Relaxed structures from a DFT study of SiH3I adsorbed on Si-terminated C54-TiSi2(111)

They can include metastable forms and reference structures, such as a clean host or a free molecule. Learned potentials proposed many of the starting structures, and made any amorphous part.

A slab (H3ISi49Ti24), relaxed in rev-vdW-DF2 with the first 30 atoms held:
77
Lattice="11.8869 0 0 -3.2621 11.4608 0 0 0 25" pbc="T T F"
Si 0.07 2.651 6
Si 6.014 2.651 6
Si 2.945 6.471 6
Si 8.889 6.471 6
Si -0.123 10.292 6
Si 5.82 10.292 6
Si 3.042 1.896 6.934
Si 8.986 1.896 6.934
Si -0.026 5.716 6.934
Si 5.917 5.716 6.934
Si 2.849 9.536 6.934
Si 8.792 9.536 6.934
Ti 5.072 0.384 7.256
Ti 11.016 0.384 7.256
Ti 2.004 4.204 7.256
Ti 7.947 4.204 7.256
Ti -1.065 8.024 7.256
Ti 4.879 8.024 7.256
Ti -0.968 3.448 8.19
Ti 4.975 3.448 8.19
Ti 1.907 7.269 8.19
Ti 7.85 7.269 8.19
Ti -1.162 11.089 8.19
Ti 4.782 11.089 8.19
Si 1.062 1.936 8.512
Si 7.005 1.936 8.512
Si 3.937 5.757 8.512
Si 9.88 5.757 8.512
Si 0.868 9.577 8.512
Si 6.812 9.577 8.512
Si 0.912 5.052 9.438
Si 3.999 1.208 9.459
Si 9.937 1.208 9.459
Si 6.875 5.037 9.454
Si -2.142 8.851 9.458
Si 3.796 8.852 9.457
Si 2.9 3.453 9.731
Si 8.873 3.458 9.736
Si -0.145 7.286 9.733
Si 5.794 7.274 9.724
Si 2.734 11.1 9.743
Si 8.664 11.089 9.726
Si -0.029 2.739 10.524
Si 5.937 2.725 10.523
Si 2.807 6.508 10.536
Si 8.762 6.526 10.544
Si -0.231 10.329 10.544
Si 5.694 10.344 10.544
Ti 1.974 1.159 11.106
Ti 7.941 1.189 11.15
Ti -1.091 5.014 11.121
Ti 4.879 5.017 11.139
Ti 1.803 8.811 11.144
Ti 7.742 8.826 11.121
Ti 4.938 0.444 11.908
Ti 10.864 0.425 11.902
Ti 7.805 4.279 11.887
Ti -1.2 8.075 11.9
Ti 4.74 8.087 11.885
Ti 1.887 4.264 11.971
Si 3.805 2.709 12.189
Si 0.773 6.554 12.247
Si -2.324 10.372 12.244
Si 9.762 2.766 12.271
Si 6.697 6.582 12.27
Si 3.622 10.385 12.263
Si 0.2 2.502 12.85
Si 6.123 2.629 12.893
Si 9.036 6.421 12.905
Si 3.114 6.46 12.945
Si 5.95 10.232 12.909
Si 0.002 10.266 12.908
H 2.922 3.58 13.357
Si 1.313 4.215 14.53
H 0.068 4.881 15.037
H 1.565 3.028 15.416
I 3.061 5.814 15.771

A slab (H3ISi49Ti24), relaxed in rev-vdW-DF2 with the first 30 atoms held:
77
Lattice="11.8869 0 0 -3.2621 11.4608 0 0 0 25" pbc="T T F"
Si 0.07 2.651 6
Si 6.014 2.651 6
Si 2.945 6.471 6
Si 8.889 6.471 6
Si -0.123 10.292 6
Si 5.82 10.292 6
Si 3.042 1.896 6.934
Si 8.986 1.896 6.934
Si -0.026 5.716 6.934
Si 5.917 5.716 6.934
Si 2.849 9.536 6.934
Si 8.792 9.536 6.934
Ti 5.072 0.384 7.256
Ti 11.016 0.384 7.256
Ti 2.004 4.204 7.256
Ti 7.947 4.204 7.256
Ti -1.065 8.024 7.256
Ti 4.879 8.024 7.256
Ti -0.968 3.448 8.19
Ti 4.975 3.448 8.19
Ti 1.907 7.269 8.19
Ti 7.85 7.269 8.19
Ti -1.162 11.089 8.19
Ti 4.782 11.089 8.19
Si 1.062 1.936 8.512
Si 7.005 1.936 8.512
Si 3.937 5.757 8.512
Si 9.88 5.757 8.512
Si 0.868 9.577 8.512
Si 6.812 9.577 8.512
Si 9.924 1.232 9.437
Si 4.001 1.217 9.454
Si 0.921 5.032 9.457
Si 6.87 5.031 9.458
Si -2.138 8.849 9.459
Si 3.8 8.849 9.459
Si 2.919 3.454 9.724
Si 8.867 3.466 9.733
Si -0.141 7.279 9.743
Si 5.789 7.269 9.727
Si 2.735 11.098 9.736
Si 8.649 11.093 9.731
Si -0.068 2.688 10.535
Si 5.887 2.705 10.544
Si 2.819 6.523 10.544
Si 8.781 6.509 10.544
Si -0.2 10.365 10.523
Si 5.72 10.379 10.523
Ti 2.004 1.197 11.139
Ti 7.921 1.194 11.122
Ti -1.072 4.991 11.144
Ti 4.867 5.005 11.121
Ti 1.803 8.83 11.15
Ti 7.723 8.8 11.105
Ti 4.929 0.459 11.887
Ti 1.865 4.267 11.885
Ti 7.812 4.255 11.9
Ti -1.199 8.084 11.907
Ti 4.727 8.066 11.902
Ti 10.899 0.444 11.972
Si 9.785 2.734 12.247
Si 6.687 6.553 12.245
Si -2.332 10.349 12.188
Si 3.822 2.762 12.27
Si 0.748 6.565 12.262
Si 3.624 10.407 12.271
Si 5.948 10.144 12.849
Si 0.24 2.639 12.944
Si 6.161 2.601 12.905
Si 3.075 6.412 12.91
Si 9.014 6.446 12.909
Si -0.014 10.27 12.893
H 8.672 11.217 13.357
Si 10.328 0.397 14.533
H 9.083 1.065 15.04
H 7.316 10.671 15.42
I 0.194 1.992 15.772

A slab (H3ISi49Ti24), relaxed in rev-vdW-DF2 with the first 30 atoms held:
77
Lattice="11.8869 0 0 -3.2621 11.4608 0 0 0 25" pbc="T T F"
Si 0.07 2.651 6
Si 6.014 2.651 6
Si 2.945 6.471 6
Si 8.889 6.471 6
Si -0.123 10.292 6
Si 5.82 10.292 6
Si 3.042 1.896 6.934
Si 8.986 1.896 6.934
Si -0.026 5.716 6.934
Si 5.917 5.716 6.934
Si 2.849 9.536 6.934
Si 8.792 9.536 6.934
Ti 5.072 0.384 7.256
Ti 11.016 0.384 7.256
Ti 2.004 4.204 7.256
Ti 7.947 4.204 7.256
Ti -1.065 8.024 7.256
Ti 4.879 8.024 7.256
Ti -0.968 3.448 8.19
Ti 4.975 3.448 8.19
Ti 1.907 7.269 8.19
Ti 7.85 7.269 8.19
Ti -1.162 11.089 8.19
Ti 4.782 11.089 8.19
Si 1.062 1.936 8.512
Si 7.005 1.936 8.512
Si 3.937 5.757 8.512
Si 9.88 5.757 8.512
Si 0.868 9.577 8.512
Si 6.812 9.577 8.512
Si 3.994 1.208 9.45
Si 9.929 1.205 9.455
Si 0.913 5.046 9.45
Si 6.873 5.037 9.45
Si -2.153 8.851 9.452
Si 3.804 8.855 9.459
Si 2.903 3.461 9.744
Si 8.867 3.458 9.733
Si -0.148 7.28 9.74
Si 5.798 7.274 9.733
Si 2.728 11.095 9.732
Si 8.658 11.09 9.728
Si -0.063 2.698 10.519
Si 5.915 2.696 10.523
Si 8.761 6.52 10.538
Si -0.253 10.323 10.536
Si 5.691 10.338 10.537
Si 2.852 6.52 10.557
Ti 1.979 1.156 11.075
Ti 7.934 1.184 11.14
Ti -1.086 5 11.134
Ti 4.895 4.988 11.122
Ti 1.785 8.832 11.127
Ti 7.734 8.825 11.126
Ti 4.93 0.437 11.893
Ti 10.867 0.465 11.898
Ti 7.789 4.284 11.886
Ti -1.244 8.104 11.883
Ti 4.747 8.103 11.885
Ti 1.897 4.284 12.016
Si 3.794 2.698 12.211
Si 9.734 2.769 12.263
Si 0.67 6.601 12.291
Si 6.654 6.566 12.294
Si -2.341 10.405 12.262
Si 3.614 10.387 12.265
Si 0.174 2.636 12.861
Si 6.108 2.635 12.887
Si 8.996 6.442 12.897
Si 2.99 6.613 12.932
Si -0.015 10.283 12.899
Si 5.952 10.261 12.897
H 2.874 4.993 13.399
Si 2.335 3.362 14.498
H 2.029 1.938 14.88
H 3.645 3.675 15.172
I 0.735 4.723 15.936

A slab (H3ISi49Ti24), relaxed in rev-vdW-DF2 with the first 30 atoms held:
77
Lattice="11.8869 0 0 -3.2621 11.4608 0 0 0 25" pbc="T T F"
Si 0.07 2.651 6
Si 6.014 2.651 6
Si 2.945 6.471 6
Si 8.889 6.471 6
Si -0.123 10.292 6
Si 5.82 10.292 6
Si 3.042 1.896 6.934
Si 8.986 1.896 6.934
Si -0.026 5.716 6.934
Si 5.917 5.716 6.934
Si 2.849 9.536 6.934
Si 8.792 9.536 6.934
Ti 5.072 0.384 7.256
Ti 11.016 0.384 7.256
Ti 2.004 4.204 7.256
Ti 7.947 4.204 7.256
Ti -1.065 8.024 7.256
Ti 4.879 8.024 7.256
Ti -0.968 3.448 8.19
Ti 4.975 3.448 8.19
Ti 1.907 7.269 8.19
Ti 7.85 7.269 8.19
Ti -1.162 11.089 8.19
Ti 4.782 11.089 8.19
Si 1.062 1.936 8.512
Si 7.005 1.936 8.512
Si 3.937 5.757 8.512
Si 9.88 5.757 8.512
Si 0.868 9.577 8.512
Si 6.812 9.577 8.512
Si 3.997 1.211 9.458
Si 9.941 1.211 9.459
Si 0.928 5.031 9.457
Si 6.873 5.03 9.459
Si -2.14 8.85 9.457
Si 3.805 8.851 9.457
Si 2.92 3.453 9.736
Si 8.864 3.452 9.735
Si -0.148 7.272 9.734
Si 5.796 7.272 9.735
Si 2.727 11.092 9.736
Si 8.67 11.093 9.735
Si -0.049 2.703 10.539
Si 5.894 2.702 10.537
Si 2.826 6.52 10.538
Si 8.77 6.523 10.539
Si -0.246 10.346 10.541
Si 5.701 10.343 10.539
Ti 1.991 1.186 11.124
Ti 7.936 1.183 11.128
Ti -1.076 5.004 11.127
Ti 4.868 5.004 11.13
Ti 1.798 8.822 11.12
Ti 7.744 8.826 11.129
Ti 4.921 0.449 11.899
Ti 10.872 0.448 11.901
Ti 1.855 4.272 11.901
Ti 7.802 4.27 11.9
Ti -1.213 8.089 11.896
Ti 4.732 8.091 11.899
Si 9.752 2.75 12.262
Si 3.804 2.752 12.265
Si 0.738 6.574 12.262
Si 6.683 6.572 12.262
Si -2.316 10.393 12.262
Si 3.61 10.39 12.257
Si 0.201 2.606 12.899
Si 6.139 2.612 12.894
Si 3.07 6.439 12.899
Si 9.018 6.428 12.899
Si 0.025 10.223 12.907
Si 5.947 10.247 12.898
H 5.199 0.588 15.458
H 4.084 10.871 15.591
I 1.543 8.867 15.965
Si 2.729 11.021 16.189
H 2.819 11.343 17.639

A slab (H3ISi49Ti24), relaxed in rev-vdW-DF2 with the first 30 atoms held:
77
Lattice="11.8869 0 0 -3.2621 11.4608 0 0 0 25" pbc="T T F"
Si 0.07 2.651 6
Si 6.014 2.651 6
Si 2.945 6.471 6
Si 8.889 6.471 6
Si -0.123 10.292 6
Si 5.82 10.292 6
Si 3.042 1.896 6.934
Si 8.986 1.896 6.934
Si -0.026 5.716 6.934
Si 5.917 5.716 6.934
Si 2.849 9.536 6.934
Si 8.792 9.536 6.934
Ti 5.072 0.384 7.256
Ti 11.016 0.384 7.256
Ti 2.004 4.204 7.256
Ti 7.947 4.204 7.256
Ti -1.065 8.024 7.256
Ti 4.879 8.024 7.256
Ti -0.968 3.448 8.19
Ti 4.975 3.448 8.19
Ti 1.907 7.269 8.19
Ti 7.85 7.269 8.19
Ti -1.162 11.089 8.19
Ti 4.782 11.089 8.19
Si 1.062 1.936 8.512
Si 7.005 1.936 8.512
Si 3.937 5.757 8.512
Si 9.88 5.757 8.512
Si 0.868 9.577 8.512
Si 6.812 9.577 8.512
Si -2.139 8.844 9.45
Si 4 1.221 9.458
Si 9.952 1.204 9.455
Si 0.92 5.031 9.451
Si 6.869 5.021 9.458
Si 3.815 8.848 9.457
Si 8.869 3.442 9.74
Si 2.915 3.457 9.706
Si -0.155 7.272 9.72
Si 5.805 7.268 9.728
Si 8.685 11.085 9.724
Si 2.722 11.091 9.753
Si -0.065 2.705 10.533
Si 2.832 6.512 10.541
Si 8.76 6.509 10.539
Si 5.734 10.332 10.512
Si 5.899 2.68 10.625
Si -0.235 10.378 10.62
Ti 1.969 1.212 11.064
Ti 7.968 1.159 11.112
Ti -1.079 4.997 11.134
Ti 4.858 5 11.107
Ti 1.807 8.824 11.105
Ti 7.759 8.822 11.131
Ti 10.93 0.429 11.893
Ti 7.796 4.234 11.9
Ti 1.879 4.251 11.886
Ti -1.209 8.068 11.893
Ti 4.759 8.069 11.897
Ti 4.928 0.393 11.96
Si 3.865 2.737 12.237
Si 0.77 6.548 12.204
Si 6.702 6.55 12.246
Si -2.159 10.395 12.234
Si 9.748 2.714 12.288
Si 3.573 10.291 12.408
Si 0.217 2.605 12.884
Si 3.089 6.435 12.91
Si 9.033 6.393 12.9
Si 5.979 10.234 12.85
Si 6.164 2.59 13.058
Si 0.306 9.76 13.15
H 0.458 11.329 13.398
Si 6.411 0.496 14.216
H 7.836 0.648 14.644
H 5.579 0.272 15.442
I 0.759 8.982 15.52
